Relaxed structures: Pna21 BeSiN2(010) on R-3m B(01-12)

1 cell of BeSiN2(010) on 1 of B(01-12), with [001] along [2-1-10]; the film is strained by +4.8% and +1.4% in the plane and −0.9% along its normal. The learned potential PET-MAD placed the film on the substrate, for up to three pairs of terminations. DFT then relaxed up to 6 Å on each side of the interface, with the rest of the substrate held and the rest of the film rigid, and the same atoms of each slab alone.

The interface (60 B, 12 Be, 24 N and 12 Si atoms), relaxed in r2SCAN+rVV10:
108
Lattice="4.896 0 0 0 5.0373 0 0 0 48" pbc="T T F"
B 2.45 2.429 7.211
B 1.639 3.79 7.562
B 3.258 3.792 7.558
B 0.881 2.325 8.106
B 4.014 2.328 8.103
B 2.448 1.377 8.55
B 2.449 4.796 8.663
B 0.984 3.832 9.153
B 3.911 3.833 9.15
B 1.583 2.267 9.779
B 3.313 2.269 9.778
B 2.447 3.778 10.161
B 4.895 4.814 10.54
B 0.874 1.282 10.929
B 4.024 1.284 10.927
B 1.443 4.736 11.575
B 3.453 4.736 11.575
B 0 3.766 12.023
B 0 2.107 12.163
B 1.443 1.138 12.612
B 3.453 1.138 12.612
B 0.871 4.613 13.272
B 4.025 4.613 13.272
B 0 1.101 13.643
B 2.448 2.114 14.053
B 1.577 3.64 14.424
B 3.319 3.64 14.424
B 1.005 2.078 15.084
B 3.891 2.078 15.084
B 2.448 1.108 15.533
B 2.448 4.487 15.673
B 1.005 3.517 16.122
B 3.891 3.517 16.122
B 1.577 1.955 16.782
B 3.319 1.955 16.782
B 2.448 3.481 17.153
B 0 4.494 17.562
B 0.871 0.982 17.934
B 4.025 0.982 17.934
B 1.443 4.457 18.594
B 3.453 4.457 18.594
B 0 3.488 19.043
B 0 1.828 19.183
B 1.449 0.854 19.62
B 3.459 0.86 19.651
B 0.883 4.332 20.266
B 4.038 4.331 20.306
B 0.021 0.819 20.664
B 2.473 1.84 21.081
B 1.591 3.354 21.393
B 3.319 3.367 21.478
B 1.005 1.797 22.051
B 3.885 1.817 22.18
B 2.458 0.856 22.585
B 2.405 4.24 22.663
B 0.853 3.277 23.009
B 3.94 3.303 23.185
B 1.556 1.781 23.731
B 3.326 1.728 23.927
B 2.189 3.354 24.129
Si 0.854 0.824 25.207
N 3.959 0.926 25.168
N 1.702 4.202 25.389
Be 3.393 4.432 25.475
Be 3.383 1.691 26.628
N 1.489 1.655 26.676
Si 0.967 3.309 26.72
N 4.077 3.427 26.69
Be 0.971 0.826 28.11
N 3.965 0.824 28.115
N 1.603 4.151 28.115
Si 3.396 4.206 28.12
Si 3.388 1.677 29.533
Be 0.98 3.347 29.539
N 3.981 3.328 29.513
N 1.597 1.647 29.553
Si 0.943 0.822 30.948
N 4.046 0.856 30.935
N 1.525 4.211 30.972
Be 3.424 4.181 30.954
N 1.525 1.691 32.357
Be 3.424 1.664 32.376
Si 0.946 3.339 32.38
N 4.051 3.376 32.393
Be 0.984 0.836 33.799
N 3.981 0.813 33.818
N 1.604 4.165 33.777
Si 3.394 4.204 33.793
N 1.604 1.645 35.237
Si 3.394 1.685 35.223
N 3.982 3.332 35.198
Be 0.985 3.357 35.215
Si 0.943 0.822 36.637
N 4.046 0.856 36.625
Be 3.424 4.181 36.643
N 1.527 4.212 36.658
N 1.532 1.688 38.034
Be 3.409 1.675 38.011
Si 0.944 3.338 38.052
N 4.042 3.379 38.068
N 4.003 0.77 39.548
N 1.599 4.147 39.484
Si 3.394 4.183 39.508
Be 0.972 0.795 39.583
Si 3.225 1.825 40.653
Be 0.839 3.104 40.67
N 4.085 3.26 40.809
N 1.611 1.693 40.868

The strained slab of Pna21 BeSiN2(010) alone (12 Be, 24 N and 12 Si atoms), relaxed in r2SCAN+rVV10:
48
Lattice="4.896 0 0 0 5.0373 0 0 0 28.8" pbc="T T F"
N 4.053 0.796 6.611
N 1.625 4.272 6.665
Si 0.773 0.675 6.811
Be 3.282 4.418 6.8
N 1.55 1.723 7.93
Be 3.411 1.7 7.888
Si 0.939 3.35 7.967
N 4.037 3.373 7.996
N 3.973 0.796 9.449
N 1.582 4.149 9.415
Si 3.384 4.182 9.427
Be 0.954 0.807 9.461
Si 3.385 1.659 10.843
Be 0.964 3.337 10.84
N 3.967 3.311 10.826
N 1.588 1.634 10.859
N 4.036 0.843 12.248
Si 0.933 0.808 12.26
N 1.515 4.197 12.284
Be 3.414 4.168 12.266
N 1.515 1.677 13.669
Be 3.414 1.651 13.689
Si 0.935 3.325 13.692
N 4.041 3.362 13.706
Be 0.974 0.823 15.112
N 3.971 0.8 15.131
N 1.594 4.152 15.09
Si 3.384 4.19 15.106
N 1.594 1.632 16.55
Si 3.384 1.672 16.535
Be 0.975 3.343 16.528
N 3.973 3.318 16.51
Si 0.933 0.808 17.95
N 4.036 0.843 17.937
N 1.517 4.198 17.97
Be 3.414 4.168 17.956
N 1.522 1.675 19.346
Be 3.399 1.661 19.323
Si 0.934 3.325 19.364
N 4.032 3.365 19.38
N 1.589 4.134 20.797
Si 3.384 4.169 20.821
Be 0.962 0.781 20.895
N 3.993 0.756 20.861
Si 3.215 1.811 21.966
Be 0.829 3.09 21.983
N 4.075 3.247 22.122
N 1.601 1.679 22.181

The interface (60 B, 12 Be, 24 N and 12 Si atoms), relaxed in r2SCAN+rVV10:
108
Lattice="4.896 0 0 0 5.0373 0 0 0 48" pbc="T T F"
B 2.45 2.429 7.209
B 1.639 3.79 7.559
B 3.258 3.792 7.555
B 0.881 2.325 8.104
B 4.014 2.328 8.101
B 2.448 1.377 8.547
B 2.449 4.796 8.66
B 3.911 3.833 9.148
B 0.984 3.832 9.15
B 1.583 2.267 9.777
B 3.313 2.269 9.775
B 2.447 3.778 10.158
B 4.895 4.814 10.538
B 0.874 1.282 10.927
B 4.024 1.284 10.924
B 1.443 4.736 11.572
B 3.453 4.736 11.572
B 0 3.766 12.021
B 0 2.107 12.161
B 1.443 1.138 12.609
B 3.453 1.138 12.609
B 0.871 4.613 13.27
B 4.025 4.613 13.27
B 0 1.101 13.641
B 2.448 2.114 14.05
B 1.577 3.64 14.422
B 3.319 3.64 14.422
B 1.005 2.078 15.081
B 3.891 2.078 15.081
B 2.448 1.108 15.53
B 2.448 4.487 15.67
B 1.005 3.517 16.119
B 3.891 3.517 16.119
B 1.577 1.955 16.779
B 3.319 1.955 16.779
B 2.448 3.481 17.15
B 0 4.494 17.56
B 0.871 0.982 17.931
B 4.025 0.982 17.931
B 1.443 4.457 18.591
B 3.453 4.457 18.591
B 0 3.488 19.04
B 0 1.828 19.18
B 1.449 0.853 19.617
B 3.459 0.86 19.648
B 0.883 4.33 20.264
B 4.037 4.331 20.304
B 0.021 0.819 20.661
B 2.471 1.839 21.079
B 1.588 3.354 21.391
B 3.316 3.37 21.471
B 1.003 1.797 22.05
B 3.886 1.819 22.177
B 2.455 0.855 22.581
B 2.404 4.238 22.659
B 0.845 3.277 23.005
B 3.934 3.31 23.182
B 1.545 1.779 23.731
B 3.312 1.745 23.902
B 2.149 3.375 24.146
Si 0.934 0.773 25.221
N 3.973 0.924 25.194
N 1.71 4.202 25.384
Be 3.371 4.361 25.461
N 1.568 1.643 26.67
Si 3.353 1.722 26.664
Be 1.013 3.326 26.681
N 4.006 3.361 26.697
N 3.973 0.831 28.049
Be 0.982 0.839 28.092
N 1.608 4.171 28.143
Si 3.392 4.214 28.117
N 1.53 1.696 29.547
Be 3.422 1.683 29.522
Si 0.949 3.349 29.525
N 4.051 3.385 29.508
N 1.531 4.219 30.927
Be 3.429 4.194 30.944
Si 0.942 0.828 30.952
N 4.048 0.868 30.966
N 1.595 1.657 32.354
Si 3.387 1.692 32.366
N 3.969 3.34 32.39
Be 0.973 3.37 32.372
Be 0.973 0.849 33.795
N 3.969 0.823 33.776
N 1.599 4.175 33.812
Si 3.39 4.212 33.798
N 1.529 1.7 35.237
Be 3.428 1.677 35.218
Si 0.943 3.347 35.212
N 4.048 3.386 35.196
Si 0.942 0.828 36.641
N 1.531 4.219 36.617
Be 3.429 4.194 36.634
N 4.053 0.86 36.657
N 1.605 1.657 38.027
Si 3.393 1.682 38.047
Be 0.978 3.356 38.006
N 3.968 3.342 38.065
N 3.983 0.811 39.477
N 1.615 4.196 39.532
Si 3.408 4.205 39.512
Be 1.005 0.805 39.564
Si 0.861 3.092 40.618
Be 3.265 1.823 40.68
N 4.102 3.279 40.8
N 1.671 1.696 40.866

The strained slab of Pna21 BeSiN2(010) alone (12 Be, 24 N and 12 Si atoms), relaxed in r2SCAN+rVV10:
48
Lattice="4.896 0 0 0 5.0373 0 0 0 28.8" pbc="T T F"
N 1.664 4.212 6.602
N 4.097 0.757 6.671
Si 0.858 0.573 6.845
Be 3.26 4.329 6.779
N 1.609 1.677 7.938
Be 0.996 3.319 7.91
Si 3.405 1.679 7.959
N 3.984 3.325 7.999
N 3.963 0.818 9.411
N 1.598 4.171 9.448
Si 3.389 4.193 9.429
Be 0.971 0.829 9.456
Be 3.421 1.668 10.844
Si 0.941 3.345 10.835
N 4.045 3.369 10.825
N 1.523 1.692 10.862
N 1.524 4.211 12.244
Si 0.936 0.82 12.269
N 4.042 0.86 12.284
Be 3.423 4.186 12.261
N 1.588 1.649 13.671
Si 3.38 1.684 13.683
N 3.963 3.332 13.707
Be 0.966 3.361 13.689
Be 0.966 0.841 15.112
N 3.963 0.815 15.093
N 1.592 4.167 15.129
Si 3.383 4.204 15.115
Be 3.421 1.669 16.535
Si 0.936 3.339 16.529
N 4.042 3.377 16.513
N 1.522 1.692 16.553
N 1.524 4.211 17.933
Si 0.936 0.82 17.958
N 4.046 0.852 17.974
Be 3.423 4.186 17.951
N 1.599 1.649 19.344
Be 0.971 3.348 19.323
Si 3.386 1.674 19.364
N 3.961 3.334 19.382
N 3.976 0.802 20.794
N 1.608 4.188 20.849
Si 3.401 4.196 20.828
Be 0.998 0.797 20.881
Si 0.854 3.084 21.935
Be 3.258 1.815 21.997
N 4.095 3.271 22.117
N 1.664 1.688 22.183
